Relaxed structures from a DFT study of HfCl4 adsorbed on α-quartz SiO2(10-10) with 7.6 vicinal silanols per nm²

They can include metastable forms and reference structures, such as a clean host or a free molecule. Learned potentials proposed many of the starting structures, and made any amorphous part.

A slab (Cl4H20HfO70Si30), relaxed in r2SCAN+rVV10 with the first 50 atoms held:
125
Lattice="11.1211 0 0 0.9374 11.7659 0 0 0 30" pbc="T T F"
O 2.27 1.44 5
O 9.13 3.794 5
O 4.869 6.147 5
O 11.729 8.5 5
O 7.468 10.853 5
H 1.326 1.627 5.058
H 8.186 3.98 5.058
H 3.925 6.333 5.058
H 10.785 8.686 5.058
H 6.524 11.04 5.058
H 9.507 0.821 5.15
H 5.245 3.174 5.15
H 0.985 5.527 5.15
H 7.845 7.88 5.15
H 3.584 10.234 5.15
O 10.154 1.363 5.607
O 5.894 3.716 5.607
O 1.633 6.069 5.607
O 8.493 8.422 5.607
O 4.232 10.776 5.607
Si 2.844 0.477 6.166
Si 9.704 2.83 6.166
Si 5.443 5.183 6.166
Si 1.182 7.536 6.166
Si 8.042 9.889 6.166
O 4.239 1.069 6.729
O 11.099 3.422 6.729
O 6.838 5.776 6.729
O 2.577 8.129 6.729
O 9.437 10.482 6.729
O 1.736 0.404 7.335
O 8.596 2.757 7.335
O 4.335 5.111 7.335
O 11.195 7.464 7.335
O 6.935 9.817 7.335
O 6.589 1.14 7.897
O 2.328 3.493 7.897
O 9.188 5.846 7.897
O 4.928 8.199 7.897
O 11.788 10.553 7.897
Si 5.005 1.33 8.123
Si 0.744 3.684 8.123
Si 7.604 6.037 8.123
Si 3.343 8.39 8.123
Si 10.203 10.743 8.123
Si 8.002 1.723 8.425
Si 3.741 4.076 8.425
Si 10.601 6.429 8.425
Si 6.34 8.782 8.425
Si 2.079 11.135 8.425
O 9.004 0.482 8.655
O 4.744 2.836 8.652
O 0.485 5.189 8.651
O 7.344 7.542 8.65
O 3.082 9.895 8.653
O 4.457 0.283 9.224
O 11.29 2.629 9.199
O 7.044 4.994 9.23
O 2.794 7.335 9.211
O 9.653 9.692 9.217
O 0.937 0.154 9.815
O 7.777 2.506 9.819
O 3.556 4.86 9.821
O 10.408 7.211 9.819
O 6.156 9.571 9.819
Si 0.598 1.628 10.385
Si 7.489 3.984 10.407
Si 3.27 6.347 10.389
Si 10.107 8.691 10.395
Si 5.831 11.043 10.407
O 4.639 6.924 11.04
O 1.928 2.215 11.089
O 8.849 4.544 11.076
O 11.458 9.259 11.081
O 7.167 11.625 11.12
O 10.478 1.514 11.407
O 8.89 8.588 11.445
O 4.596 10.917 11.435
O 6.282 3.884 11.491
O 2.078 6.271 11.464
O 4.288 2.249 12.248
O 11.228 4.66 12.193
O 6.962 7.009 12.319
O 2.663 9.337 12.35
Si 9.651 4.887 12.433
Si 5.379 7.257 12.435
O 9.508 11.721 12.374
Si 6.983 0.173 12.515
Si 2.709 2.53 12.461
Si 1.078 9.593 12.478
Si 5.711 2.904 12.643
Si 1.526 5.309 12.646
Si 10.031 0.6 12.67
Si 8.411 7.651 12.677
Si 4.106 10.004 12.684
O 6.751 1.72 12.936
O 2.556 4.083 12.863
O 9.435 6.421 12.873
O 5.134 8.774 12.891
O 12.001 11.144 12.858
O 9.13 3.896 13.619
O 4.831 6.231 13.598
O 2.178 1.568 13.666
O 11.626 8.633 13.67
O 7.385 10.933 13.681
H 5.302 4.775 13.826
O 10.177 1.471 14.02
H 1.262 1.649 13.975
H 9.779 2.368 13.994
O 5.558 3.814 14.013
O 1.51 6.136 14.024
H 3.972 6.369 14.024
H 1.117 7.032 14.006
O 8.512 8.499 14.045
H 10.711 8.739 13.974
O 4.193 10.856 14.046
H 3.803 11.752 14.048
H 8.081 9.378 14.051
H 6.526 11.107 14.096
H 8.636 4.275 14.369
Cl 5.175 1.322 15.78
Cl 7.517 4.878 16.09
Hf 5.525 3.582 16.294
Cl 3.578 4.835 16.261
Cl 5.746 3.282 18.579

A slab (Cl4H20HfO70Si30), relaxed in r2SCAN+rVV10 with the first 50 atoms held:
125
Lattice="11.1211 0 0 0.9374 11.7659 0 0 0 30" pbc="T T F"
O 2.27 1.44 5
O 9.13 3.794 5
O 4.869 6.147 5
O 11.729 8.5 5
O 7.468 10.853 5
H 1.326 1.627 5.058
H 8.186 3.98 5.058
H 3.925 6.333 5.058
H 10.785 8.686 5.058
H 6.524 11.04 5.058
H 9.507 0.821 5.15
H 5.245 3.174 5.15
H 0.985 5.527 5.15
H 7.845 7.88 5.15
H 3.584 10.234 5.15
O 10.154 1.363 5.607
O 5.894 3.716 5.607
O 1.633 6.069 5.607
O 8.493 8.422 5.607
O 4.232 10.776 5.607
Si 2.844 0.477 6.166
Si 9.704 2.83 6.166
Si 5.443 5.183 6.166
Si 1.182 7.536 6.166
Si 8.042 9.889 6.166
O 4.239 1.069 6.729
O 11.099 3.422 6.729
O 6.838 5.776 6.729
O 2.577 8.129 6.729
O 9.437 10.482 6.729
O 1.736 0.404 7.335
O 8.596 2.757 7.335
O 4.335 5.111 7.335
O 11.195 7.464 7.335
O 6.935 9.817 7.335
O 6.589 1.14 7.897
O 2.328 3.493 7.897
O 9.188 5.846 7.897
O 4.928 8.199 7.897
O 11.788 10.553 7.897
Si 5.005 1.33 8.123
Si 0.744 3.684 8.123
Si 7.604 6.037 8.123
Si 3.343 8.39 8.123
Si 10.203 10.743 8.123
Si 8.002 1.723 8.425
Si 3.741 4.076 8.425
Si 10.601 6.429 8.425
Si 6.34 8.782 8.425
Si 2.079 11.135 8.425
O 4.744 2.835 8.65
O 9.006 0.482 8.652
O 0.483 5.189 8.653
O 7.342 7.542 8.655
O 3.083 9.895 8.653
O 4.445 0.287 9.229
O 11.316 2.629 9.21
O 7.053 4.986 9.217
O 2.794 7.342 9.223
O 9.628 9.688 9.199
O 0.956 0.153 9.821
O 7.809 2.505 9.819
O 3.556 4.865 9.819
O 10.395 7.213 9.816
O 6.115 9.566 9.819
Si 0.67 1.64 10.388
Si 7.507 3.985 10.395
Si 3.23 6.337 10.406
Si 10.056 8.686 10.385
Si 5.828 11.044 10.407
O 2.039 2.218 11.039
O 8.857 4.553 11.083
O 4.564 6.92 11.121
O 11.386 9.273 11.09
O 7.188 11.604 11.075
O 6.288 3.881 11.444
O 1.993 6.209 11.432
O 8.815 8.573 11.407
O 10.599 1.565 11.463
O 4.621 10.944 11.492
O 2.626 9.309 12.245
O 9.566 11.72 12.195
O 4.361 2.302 12.322
Si 7.051 0.181 12.434
Si 2.777 2.55 12.435
O 11.182 4.632 12.355
O 6.906 7.013 12.372
Si 9.597 4.888 12.481
Si 5.318 7.233 12.516
Si 1.047 9.59 12.461
Si 10.048 0.604 12.646
Si 4.049 9.964 12.642
Si 5.81 2.945 12.677
Si 1.506 5.298 12.683
Si 8.365 7.66 12.671
O 6.835 1.715 12.872
O 2.534 4.067 12.89
O 9.399 6.439 12.86
O 5.088 8.78 12.935
O 0.894 11.143 12.862
O 2.226 1.524 13.597
O 7.464 10.958 13.619
O 9.023 3.928 13.672
O 4.782 6.227 13.682
O 11.64 8.628 13.668
H 2.699 0.069 13.825
O 10.036 1.432 14.024
H 1.365 1.661 14.018
H 9.641 2.327 14.006
O 5.912 3.794 14.044
H 8.109 4.032 13.976
O 1.6 6.152 14.044
H 1.21 7.048 14.047
O 8.506 8.531 14.02
H 10.725 8.711 13.98
H 8.109 9.428 13.994
O 3.894 10.873 14.013
H 5.48 4.672 14.05
H 3.92 6.396 14.09
H 6.971 11.341 14.368
Cl 3.53 8.384 15.788
Cl 4.911 0.192 16.08
Cl 0.974 0.122 16.263
Hf 3.866 10.648 16.294
Cl 4.096 10.355 18.579

A slab (Cl4H20HfO70Si30), relaxed in r2SCAN+rVV10 with the first 50 atoms held:
125
Lattice="11.1211 0 0 0.9374 11.7659 0 0 0 30" pbc="T T F"
O 2.27 1.44 5
O 9.13 3.794 5
O 4.869 6.147 5
O 11.729 8.5 5
O 7.468 10.853 5
H 1.326 1.627 5.058
H 8.186 3.98 5.058
H 3.925 6.333 5.058
H 10.785 8.686 5.058
H 6.524 11.04 5.058
H 9.507 0.821 5.15
H 5.245 3.174 5.15
H 0.985 5.527 5.15
H 7.845 7.88 5.15
H 3.584 10.234 5.15
O 10.154 1.363 5.607
O 5.894 3.716 5.607
O 1.633 6.069 5.607
O 8.493 8.422 5.607
O 4.232 10.776 5.607
Si 2.844 0.477 6.166
Si 9.704 2.83 6.166
Si 5.443 5.183 6.166
Si 1.182 7.536 6.166
Si 8.042 9.889 6.166
O 4.239 1.069 6.729
O 11.099 3.422 6.729
O 6.838 5.776 6.729
O 2.577 8.129 6.729
O 9.437 10.482 6.729
O 1.736 0.404 7.335
O 8.596 2.757 7.335
O 4.335 5.111 7.335
O 11.195 7.464 7.335
O 6.935 9.817 7.335
O 6.589 1.14 7.897
O 2.328 3.493 7.897
O 9.188 5.846 7.897
O 4.928 8.199 7.897
O 11.788 10.553 7.897
Si 5.005 1.33 8.123
Si 0.744 3.684 8.123
Si 7.604 6.037 8.123
Si 3.343 8.39 8.123
Si 10.203 10.743 8.123
Si 8.002 1.723 8.425
Si 3.741 4.076 8.425
Si 10.601 6.429 8.425
Si 6.34 8.782 8.425
Si 2.079 11.135 8.425
O 9.004 0.482 8.653
O 4.743 2.835 8.652
O 0.484 5.189 8.651
O 7.344 7.542 8.653
O 3.082 9.895 8.652
O 4.453 0.281 9.219
O 11.307 2.637 9.217
O 7.035 4.986 9.209
O 2.793 7.342 9.221
O 9.642 9.694 9.216
O 0.943 0.157 9.817
O 7.804 2.51 9.817
O 3.544 4.861 9.818
O 10.405 7.213 9.818
O 6.142 9.566 9.818
Si 0.601 1.625 10.401
Si 7.466 3.983 10.393
Si 3.21 6.33 10.404
Si 10.069 8.684 10.398
Si 5.811 11.037 10.401
O 1.92 2.201 11.143
O 8.797 4.582 11.099
O 4.536 6.898 11.142
O 11.401 9.268 11.111
O 7.139 11.604 11.134
O 10.461 1.503 11.401
O 6.224 3.859 11.414
O 1.953 6.209 11.408
O 8.827 8.552 11.419
O 4.557 10.92 11.408
O 4.277 2.299 12.365
O 11.141 4.644 12.363
O 6.888 7.001 12.387
O 2.629 9.352 12.362
O 9.482 11.705 12.392
Si 6.957 0.188 12.518
Si 2.692 2.548 12.518
Si 9.554 4.894 12.49
Si 5.301 7.252 12.519
Si 1.043 9.61 12.492
Si 9.999 0.608 12.672
Si 5.73 2.96 12.671
Si 1.468 5.316 12.671
Si 8.343 7.663 12.686
Si 4.077 10.021 12.669
O 6.759 1.738 12.894
O 2.503 4.101 12.901
O 9.368 6.437 12.919
O 5.114 8.807 12.891
O 11.978 11.161 12.877
O 2.144 1.593 13.726
O 8.979 3.905 13.658
O 4.747 6.301 13.729
O 11.607 8.649 13.689
O 7.338 10.994 13.72
H 2.826 0.02 14.018
O 10.137 1.489 14.018
H 1.216 1.667 14.001
H 9.705 2.367 14.022
O 5.841 3.837 14.02
H 8.067 4.019 13.97
H 5.424 4.723 14.025
O 1.576 6.208 14.013
H 3.817 6.369 13.994
H 1.162 7.097 14
O 8.469 8.555 14.026
H 10.691 8.738 13.995
H 8.038 9.434 14.025
O 4.192 10.905 14.015
H 6.408 11.062 13.987
Cl 7.727 5.76 16.151
Cl 11.109 3.997 16.284
Cl 10.886 7.741 16.748
Hf 9.829 5.728 17.103
Cl 9.584 5.436 19.368
